Relaxed structures from a DFT study of F on O's site in amorphous In-Ga-Zn oxide (In:Ga:Zn = 2:1:1)

They can include metastable forms and reference structures, such as a clean host or a free molecule. Learned potentials proposed many of the starting structures, and made any amorphous part.

A periodic cell (FGa18In36O98Zn18, charge +1), relaxed in r2SCAN:
171
Lattice="13.0742 0 0 0 13.0742 0 0 0 13.0742" pbc="T T T"
Zn 1.509 5.005 0.043
O 0.931 3.068 0.109
O 8.464 6.061 0.168
In 3.381 9.338 0.205
O 9.311 9.85 0.513
O 3.069 0.429 0.577
In 6.164 1.863 0.593
Zn 7.667 4.372 0.558
O 11.046 1.734 0.665
O 8.182 2.433 0.721
O 0.17 6.419 0.678
Zn 2.721 2.43 0.778
O 5.822 7.408 0.765
Ga 10.661 8.693 0.818
O 12.904 12.392 0.832
O 2.936 7.452 0.96
Zn 1.75 12.156 0.974
O 2.89 4.45 1.305
In 4.403 5.934 1.28
O 12.217 9.44 1.52
O 6.883 11.043 1.551
In 12.558 2.874 1.652
O 6.073 4.444 1.692
O 10.243 12.418 1.681
O 11.235 4.506 1.837
Ga 11.819 6.213 1.867
Zn 8.513 6.908 1.926
In 9.376 1.218 2.043
Zn 1.367 7.386 2.017
In 5.873 9.162 1.992
O 4.047 10.29 1.954
Zn 8.782 11.093 1.989
O 10.427 7.398 2.131
O 5.442 1.31 2.384
In 12.061 12.411 2.697
In 3.677 0.247 2.789
O 2.382 1.93 2.76
O 7.58 8.352 2.807
O 2.059 12.011 2.901
O 1.534 8.927 3.147
O 12.574 1.323 3.303
O 0.644 3.861 3.269
In 2.803 3.968 3.336
Zn 9.949 4.348 3.282
O 8.357 5.414 3.285
O 8.12 0.182 3.427
O 12.891 6.709 3.365
Ga 6.196 4.752 3.506
O 4.276 5.441 3.497
Ga 3.207 9.61 3.486
O 9.793 2.475 3.593
In 12.577 9.021 3.632
O 4.663 8.477 3.745
O 9.323 10.56 3.784
In 6.527 1.28 4.201
O 12.76 11.193 4.154
Ga 8.152 9.243 4.265
Ga 1.17 1.9 4.359
Ga 12.98 5.103 4.442
O 4.709 0.176 4.678
O 6.41 3.303 4.65
Ga 1.53 11.742 4.736
O 11.229 4.631 4.838
O 6.372 6.066 4.866
In 11.204 1.986 4.969
Ga 8.182 6.221 4.962
O 3.126 10.7 5.005
In 8.648 12.033 5.128
O 2.761 2.902 5.155
In 4.465 6.954 5.151
F 10.763 12.9 5.227
O 1.822 0.41 5.283
O 8.831 7.883 5.284
O 7.022 10.313 5.39
O 11.757 9.035 5.53
Zn 5.563 11.812 5.594
O 13.035 2.554 5.686
O 1.209 5.35 5.682
O 2.668 7.941 5.878
O 7.112 0.124 6.005
Zn 3.591 1.222 5.979
In 11.811 11.059 6.236
Zn 2.784 4.349 6.422
O 8.413 5.054 6.359
O 0.779 11.196 6.47
In 6.298 4.067 6.644
O 4.413 5.345 6.632
O 9.662 10.764 6.638
In 10.372 4.5 6.737
Zn 1.33 6.98 6.677
O 10.169 2.341 6.759
In 10.133 8.557 6.805
In 3.383 9.63 6.812
O 4.997 2.317 7.088
O 5.084 8.153 7.078
In 6.634 9.507 7.347
O 5.1 11.053 7.303
O 10.456 6.534 7.445
Zn 6.517 1.054 7.627
In 0.234 2.875 7.708
O 3.261 0.297 7.898
O 8.313 8.29 8.042
In 1.413 12.369 8.021
O 7.638 2.687 8.058
O 2.179 3.597 8.143
O 11.823 4.266 8.172
Zn 8.471 6.241 8.23
O 0.215 0.962 8.291
Ga 9.292 1.83 8.299
O 6.663 5.371 8.343
O 0.52 6.648 8.312
In 4.961 6.5 8.424
Zn 9.463 11.572 8.43
O 11.391 11.844 8.422
O 11.518 8.752 8.475
O 2.809 10.607 8.52
Ga 11.825 6.92 8.629
O 8.562 0.151 8.744
Ga 4.325 12.012 8.782
In 3.763 2.229 8.867
O 5.622 0.294 9.237
O 3.154 6.254 9.316
O 6.604 9.851 9.439
In 1.405 5.152 9.483
In 11.929 0.356 9.695
O 10.562 2.139 9.665
O 9.079 5.048 9.688
In 7.28 3.867 9.837
Ga 8.226 9.014 9.809
O 0.556 11.617 9.8
O 5.067 3.541 9.867
In 11.946 10.23 9.875
Ga 11.401 4.002 10.014
O 9.582 10.27 9.964
O 0.188 3.576 10.148
O 11.696 6.107 10.296
In 7.279 0.185 10.524
O 5.348 7.331 10.456
O 2.697 1.71 10.62
In 2.045 10.395 10.595
O 3.816 11.736 10.597
Zn 5.218 9.345 10.697
O 7.792 2.131 10.999
Ga 3.415 6.872 11.043
O 8.29 7.643 10.982
O 0.257 9.114 11.084
O 3.249 8.731 11.196
Zn 0.952 2.241 11.354
O 1.576 6.066 11.43
O 12.641 0.926 11.492
In 9.768 6.109 11.488
Ga 4.885 4.027 11.61
O 7.58 11.487 11.561
In 3.873 0.43 11.733
O 10.601 4.083 11.71
O 6.678 4.64 11.812
In 12.901 7.215 11.753
O 11.621 11.185 11.83
O 9.939 0.148 11.853
In 9.681 2.244 11.949
In 6.678 6.807 12.041
In 9.55 11.105 11.961
O 4.118 5.576 12.191
O 10.969 7.644 12.406
O 5.867 0.126 12.457
O 5.304 9.955 12.538
O 4.495 2.584 12.679
Ga 11.624 0.084 12.78
O 1.837 10.666 12.786
Ga 6.336 11.414 12.928
Zn 12.967 10.355 12.993

A periodic cell (FGa18In36O98Zn18, charge +1), relaxed in HSE06:
171
Lattice="13.0742 0 0 0 13.0742 0 0 0 13.0742" pbc="T T T"
Zn 1.512 5.013 0.04
O 0.933 3.074 0.124
O 8.45 6.045 0.167
In 3.403 9.328 0.178
O 9.362 9.875 0.491
O 3.059 0.429 0.576
In 6.159 1.789 0.588
Zn 7.627 4.358 0.56
O 11.053 1.738 0.666
O 8.153 2.407 0.722
O 0.171 6.429 0.669
O 5.8 7.429 0.738
Zn 2.732 2.442 0.784
Ga 10.673 8.681 0.798
O 12.9 12.376 0.837
O 2.945 7.46 0.943
Zn 1.76 12.136 0.974
O 2.884 4.478 1.323
In 4.399 5.944 1.274
O 12.243 9.393 1.503
O 6.89 11.01 1.518
In 12.559 2.88 1.655
O 6.068 4.514 1.723
O 10.234 12.439 1.725
O 11.264 4.513 1.849
Ga 11.826 6.224 1.859
Zn 8.517 6.89 1.939
O 4.057 10.24 1.938
In 9.372 1.228 2.049
Zn 1.363 7.414 1.983
In 5.875 9.147 2.006
Zn 8.792 11.075 1.974
O 10.425 7.393 2.105
O 5.441 1.296 2.389
In 12.058 12.447 2.695
In 3.663 0.276 2.813
O 2.4 1.957 2.755
O 7.578 8.352 2.815
O 2.104 11.992 2.893
O 1.541 8.91 3.165
O 12.585 1.339 3.294
O 0.646 3.851 3.294
In 2.796 3.987 3.338
Zn 9.975 4.358 3.295
O 8.388 5.423 3.313
O 8.115 0.224 3.447
O 12.879 6.713 3.362
Ga 6.16 4.766 3.534
O 4.257 5.455 3.515
Ga 3.208 9.613 3.482
O 9.837 2.479 3.574
In 12.593 9.032 3.62
O 4.668 8.492 3.775
O 9.282 10.57 3.787
O 12.766 11.203 4.119
In 6.516 1.291 4.206
Ga 8.141 9.24 4.279
Ga 1.168 1.928 4.351
Ga 12.98 5.12 4.436
O 4.718 0.182 4.686
O 6.396 3.31 4.666
Ga 1.529 11.756 4.724
O 11.247 4.621 4.86
O 6.372 6.08 4.868
In 11.205 2.002 4.977
Ga 8.181 6.223 4.974
O 3.091 10.684 5.011
O 2.755 2.92 5.147
In 8.643 12.043 5.117
O 1.85 0.426 5.22
In 4.463 6.962 5.161
F 10.762 12.915 5.211
O 8.833 7.887 5.292
O 7.03 10.305 5.422
O 11.751 9.056 5.503
Zn 5.584 11.824 5.617
O 13.032 2.51 5.708
O 1.198 5.361 5.682
O 2.688 7.936 5.919
O 7.115 0.125 6.002
Zn 3.583 1.232 5.976
In 11.801 11.068 6.204
Zn 2.773 4.354 6.425
O 8.419 5.071 6.38
O 0.736 11.278 6.455
O 4.41 5.35 6.628
O 9.69 10.784 6.624
In 6.279 4.063 6.657
In 10.378 4.51 6.744
Zn 1.32 6.983 6.677
O 10.156 2.359 6.752
In 10.146 8.556 6.798
In 3.399 9.632 6.809
O 4.982 2.326 7.106
O 5.091 8.149 7.102
O 5.092 11.042 7.307
O 10.475 6.538 7.44
In 6.632 9.497 7.358
Zn 6.512 1.064 7.625
In 0.228 2.861 7.714
O 3.24 0.305 7.905
O 8.325 8.29 8.037
In 1.4 12.363 8.044
O 7.636 2.688 8.067
O 2.161 3.594 8.144
O 11.818 4.241 8.178
Zn 8.451 6.234 8.222
O 0.237 0.97 8.342
Ga 9.292 1.834 8.295
O 6.633 5.35 8.34
O 0.513 6.646 8.319
In 4.95 6.492 8.421
Zn 9.481 11.575 8.43
O 11.518 8.756 8.471
O 2.798 10.602 8.499
O 11.401 11.857 8.453
Ga 11.823 6.927 8.637
O 8.572 0.155 8.742
Ga 4.304 12.017 8.771
In 3.748 2.235 8.874
O 5.629 0.266 9.216
O 3.163 6.216 9.324
O 6.619 9.832 9.435
In 1.396 5.155 9.478
In 11.918 0.367 9.705
O 10.568 2.132 9.657
O 9.031 5.07 9.704
In 7.267 3.86 9.843
Ga 8.24 9 9.805
O 0.571 11.581 9.797
O 5.075 3.5 9.892
In 11.959 10.23 9.867
Ga 11.415 3.995 10.021
O 9.581 10.264 9.962
O 0.194 3.593 10.163
O 11.681 6.1 10.292
In 7.27 0.189 10.495
O 5.347 7.299 10.461
O 2.724 1.735 10.643
In 2.048 10.373 10.589
O 3.77 11.758 10.573
Zn 5.226 9.303 10.676
O 7.803 2.116 10.99
Ga 3.411 6.851 11.042
O 8.284 7.649 10.997
O 0.25 9.095 11.076
O 3.248 8.713 11.174
Zn 0.958 2.249 11.359
O 1.562 6.068 11.418
O 12.675 0.907 11.485
In 9.751 6.098 11.489
Ga 4.884 4.011 11.625
O 7.611 11.535 11.567
In 3.844 0.41 11.74
O 10.573 4.067 11.689
In 12.891 7.206 11.742
O 6.666 4.639 11.813
O 11.631 11.174 11.809
O 9.984 0.154 11.855
In 9.675 2.23 11.945
In 9.572 11.119 11.938
In 6.684 6.798 12.044
O 4.094 5.552 12.192
O 5.837 0.1 12.439
O 10.967 7.609 12.404
O 5.29 9.972 12.489
O 4.515 2.588 12.719
Ga 11.654 0.103 12.78
O 1.85 10.645 12.779
Ga 6.343 11.396 12.903
Zn 12.972 10.349 12.979

A periodic cell (FGa18In36O98Zn18, charge -1), relaxed in r2SCAN:
171
Lattice="13.0742 0 0 0 13.0742 0 0 0 13.0742" pbc="T T T"
Zn 1.46 4.976 0.057
O 0.893 3.058 0.162
O 8.378 6.157 0.168
In 3.469 9.245 0.155
In 6.247 1.764 0.512
Zn 7.621 4.432 0.522
O 9.324 9.914 0.475
O 3.046 0.477 0.588
O 11.063 1.765 0.607
O 0.141 6.411 0.642
O 5.674 7.552 0.65
O 8.202 2.512 0.699
Zn 2.694 2.458 0.812
Ga 10.648 8.743 0.829
O 12.948 12.344 0.876
O 2.912 7.397 0.969
Zn 1.795 12.121 0.959
O 2.873 4.443 1.327
In 4.388 5.942 1.289
O 6.845 11.011 1.386
O 12.191 9.507 1.551
O 10.285 12.463 1.595
In 12.538 2.845 1.736
O 6.086 4.621 1.709
O 11.226 4.505 1.847
Ga 11.807 6.207 1.838
O 4.094 10.254 1.883
Zn 8.727 11.199 1.913
In 9.465 1.31 2.034
Zn 8.554 6.901 1.962
Zn 1.387 7.324 2.029
In 5.92 9.161 2.02
O 10.454 7.427 2.134
O 5.418 1.413 2.321
In 3.697 0.293 2.75
In 12.067 12.299 2.718
O 2.363 1.931 2.811
O 7.638 8.39 2.803
O 2.122 12.022 2.894
O 1.571 8.937 3.085
O 8.061 0.264 3.175
O 12.644 1.211 3.271
O 0.619 3.88 3.294
O 8.395 5.412 3.305
O 12.959 6.719 3.29
In 2.77 3.951 3.378
Zn 10.008 4.339 3.377
Ga 3.251 9.576 3.418
Ga 6.177 4.8 3.532
O 4.244 5.416 3.547
O 10.036 2.467 3.616
In 12.628 8.963 3.601
O 4.656 8.383 3.655
O 9.265 10.689 3.724
In 6.527 1.306 4.12
O 12.862 11.122 4.215
Ga 8.172 9.342 4.27
Ga 1.09 1.845 4.392
Ga 12.967 5.147 4.436
O 4.719 0.205 4.637
O 6.407 3.324 4.641
Ga 1.646 11.686 4.714
O 11.19 5.031 4.827
O 6.383 6.109 4.873
O 3.256 10.675 4.915
Ga 8.205 6.262 4.956
In 9.061 12.396 4.983
In 11.095 1.394 5.116
O 2.656 2.861 5.206
In 4.453 6.981 5.179
O 8.881 7.928 5.216
O 1.768 0.351 5.381
O 6.948 10.239 5.36
O 11.891 8.847 5.523
Zn 5.685 11.813 5.482
O 12.84 2.519 5.609
O 1.184 5.368 5.696
O 7.19 0.152 5.866
O 2.644 7.986 5.892
Zn 3.581 1.189 5.966
In 12.092 10.793 6.317
F 12.274 12.895 6.333
Zn 2.742 4.347 6.437
O 8.43 5.082 6.354
In 6.288 4.062 6.643
O 4.391 5.314 6.615
O 9.922 10.743 6.606
O 1.17 10.925 6.556
In 10.418 4.525 6.66
Zn 1.298 7.016 6.673
O 10.21 2.386 6.795
In 10.125 8.568 6.778
In 3.273 9.727 6.839
O 5.07 8.108 7.035
O 4.946 2.296 7.069
O 5.03 11.147 7.173
In 6.547 9.531 7.295
Zn 6.489 1.007 7.5
O 10.449 6.576 7.467
In 0.107 2.868 7.602
In 1.178 12.607 7.834
O 3.17 0.254 7.905
O 7.579 2.67 8.022
O 8.283 8.293 7.988
O 2.064 3.555 8.108
O 11.826 4.336 8.156
Zn 8.47 6.245 8.199
Ga 9.249 1.862 8.257
O 6.65 5.365 8.333
O 0.535 6.686 8.34
In 4.923 6.49 8.398
O 11.621 8.847 8.382
Zn 9.543 11.566 8.354
O 0.209 1.142 8.621
Ga 11.838 7.001 8.604
O 8.608 0.154 8.697
O 11.394 11.931 8.704
In 3.697 2.237 8.84
Ga 4.298 11.987 8.774
O 3.492 10.091 8.902
O 5.64 0.243 9.12
O 3.157 6.056 9.329
O 6.607 9.922 9.353
In 1.32 5.093 9.471
O 0.759 11.33 9.453
O 10.445 2.28 9.684
O 9.103 5.035 9.655
Ga 8.187 9.039 9.743
In 7.279 3.866 9.817
In 11.704 0.521 9.853
O 5.095 3.473 9.851
O 9.583 10.235 9.928
In 12.02 10.269 9.885
Ga 11.27 4.132 9.995
O 0.033 3.672 10.269
O 11.617 6.203 10.271
Zn 4.969 9.355 10.331
In 7.262 0.192 10.42
O 5.272 7.354 10.366
O 3.602 12.003 10.545
In 2.121 10.379 10.61
O 2.703 1.978 10.678
O 8.219 7.65 10.912
O 7.744 2.12 11.019
Ga 3.343 6.782 11.023
O 0.219 9.13 11.168
O 3.087 8.581 11.261
Zn 0.876 2.302 11.35
O 1.531 6.006 11.425
O 12.8 0.796 11.542
In 9.7 6.183 11.502
O 7.645 11.564 11.522
Ga 4.887 4.007 11.58
O 10.085 0.214 11.684
In 3.814 0.578 11.735
O 10.51 4.174 11.741
In 12.878 7.207 11.746
O 6.675 4.689 11.763
In 9.6 11.13 11.888
O 11.667 11.205 11.858
In 9.649 2.299 11.961
In 6.583 6.876 11.982
O 4.143 5.562 12.185
O 5.178 10.038 12.193
O 5.825 0.103 12.363
O 10.944 7.663 12.434
O 4.559 2.599 12.709
Ga 11.679 0.065 12.824
O 1.898 10.629 12.795
Ga 6.281 11.357 12.757
Zn 13.019 10.315 12.988

A periodic cell (FGa18In36O98Zn18, charge -1), relaxed in HSE06:
171
Lattice="13.0742 0 0 0 13.0742 0 0 0 13.0742" pbc="T T T"
Zn 1.469 4.982 0.05
In 3.477 9.258 0.148
O 0.899 3.065 0.172
O 8.381 6.135 0.163
O 9.381 9.932 0.448
In 6.227 1.728 0.541
Zn 7.591 4.424 0.529
O 3.036 0.475 0.589
O 11.066 1.763 0.609
O 0.152 6.422 0.629
O 8.174 2.49 0.677
O 5.7 7.53 0.655
Zn 2.704 2.466 0.823
Ga 10.664 8.719 0.794
O 12.928 12.333 0.877
O 2.939 7.416 0.965
Zn 1.785 12.119 0.961
O 2.869 4.465 1.343
In 4.388 5.944 1.28
O 6.86 10.977 1.371
O 12.226 9.435 1.515
In 12.536 2.856 1.733
O 6.078 4.645 1.738
O 10.265 12.484 1.658
O 11.251 4.517 1.842
Ga 11.819 6.218 1.822
O 4.107 10.222 1.886
Zn 8.746 11.155 1.9
In 9.457 1.333 2.027
Zn 8.551 6.897 1.967
Zn 1.387 7.35 1.995
In 5.923 9.139 2.024
O 10.452 7.419 2.101
O 5.384 1.424 2.337
In 12.061 12.361 2.719
In 3.674 0.311 2.769
O 2.371 1.953 2.808
O 7.649 8.412 2.81
O 2.141 12.014 2.891
O 1.581 8.925 3.1
O 8.023 0.356 3.169
O 12.66 1.241 3.254
O 0.619 3.879 3.301
O 8.421 5.428 3.323
O 12.955 6.724 3.276
In 2.757 3.968 3.381
Zn 10.034 4.362 3.38
Ga 3.257 9.572 3.425
O 10.076 2.484 3.583
Ga 6.136 4.813 3.556
O 4.227 5.421 3.564
In 12.642 8.965 3.577
O 4.661 8.388 3.676
O 9.198 10.729 3.75
In 6.483 1.332 4.133
O 12.854 11.136 4.164
Ga 8.156 9.349 4.3
Ga 1.085 1.868 4.389
Ga 12.974 5.163 4.425
O 4.709 0.202 4.643
O 6.385 3.341 4.664
Ga 1.64 11.697 4.71
O 11.211 5.022 4.845
O 6.384 6.135 4.858
O 3.225 10.662 4.926
In 9.045 12.484 4.912
Ga 8.203 6.273 4.962
In 11.079 1.436 5.12
O 2.651 2.871 5.197
In 4.458 6.99 5.194
O 8.886 7.938 5.232
O 1.766 0.364 5.345
O 6.918 10.207 5.389
O 11.898 8.859 5.489
Zn 5.7 11.815 5.5
O 12.838 2.513 5.622
O 1.209 5.391 5.662
O 7.179 0.164 5.849
O 2.668 7.99 5.932
Zn 3.562 1.188 5.968
In 12.072 10.819 6.226
F 12.216 12.908 6.31
Zn 2.742 4.348 6.434
O 8.43 5.103 6.365
O 1.12 10.965 6.535
O 4.395 5.318 6.614
O 9.967 10.71 6.625
In 6.27 4.052 6.662
In 10.417 4.537 6.666
Zn 1.293 7.02 6.662
O 10.173 2.413 6.781
In 10.152 8.561 6.787
In 3.296 9.728 6.842
O 4.929 2.293 7.086
O 5.082 8.095 7.059
O 5.026 11.137 7.18
In 6.547 9.514 7.312
Zn 6.489 1.011 7.504
O 10.463 6.568 7.465
In 0.115 2.858 7.604
O 3.153 0.245 7.918
In 1.172 12.579 7.864
O 7.57 2.673 8.027
O 8.291 8.284 7.994
O 2.062 3.553 8.108
O 11.818 4.302 8.161
Zn 8.451 6.241 8.194
Ga 9.245 1.87 8.256
O 6.621 5.344 8.331
O 0.526 6.654 8.325
Zn 9.572 11.571 8.345
In 4.917 6.484 8.403
O 11.61 8.81 8.422
O 0.204 1.127 8.598
Ga 11.837 6.976 8.617
O 8.614 0.159 8.684
In 3.689 2.231 8.848
O 11.405 11.943 8.755
Ga 4.292 11.983 8.776
O 3.482 10.098 8.892
O 5.652 0.216 9.115
O 3.161 6.055 9.334
O 6.611 9.896 9.357
In 1.331 5.098 9.465
O 0.776 11.295 9.454
O 10.458 2.27 9.67
O 9.043 5.064 9.679
Ga 8.197 9.026 9.743
In 7.261 3.866 9.821
In 11.714 0.535 9.857
O 5.09 3.447 9.871
O 9.571 10.237 9.926
In 12.036 10.261 9.874
Ga 11.315 4.108 10.008
O 0.069 3.666 10.263
O 11.625 6.165 10.273
Zn 4.98 9.336 10.343
In 7.27 0.194 10.399
O 5.274 7.329 10.382
O 3.604 11.994 10.549
In 2.134 10.368 10.613
O 2.725 1.949 10.685
O 8.223 7.662 10.938
O 7.768 2.112 10.979
Ga 3.349 6.777 11.028
O 0.216 9.115 11.169
O 3.102 8.581 11.259
Zn 0.9 2.3 11.362
O 1.524 6.013 11.411
O 12.811 0.802 11.534
In 9.688 6.159 11.494
O 7.663 11.606 11.535
Ga 4.882 3.993 11.593
O 10.102 0.22 11.701
O 10.501 4.146 11.716
In 12.874 7.198 11.733
In 3.812 0.552 11.751
O 6.656 4.687 11.768
O 11.674 11.206 11.836
In 9.615 11.14 11.858
In 9.64 2.287 11.953
In 6.6 6.868 11.985
O 4.11 5.535 12.189
O 5.186 10.038 12.197
O 5.814 0.094 12.382
O 10.943 7.622 12.415
O 4.568 2.592 12.729
Ga 11.696 0.08 12.811
O 1.905 10.626 12.789
Ga 6.295 11.352 12.754
Zn 13.019 10.31 12.97
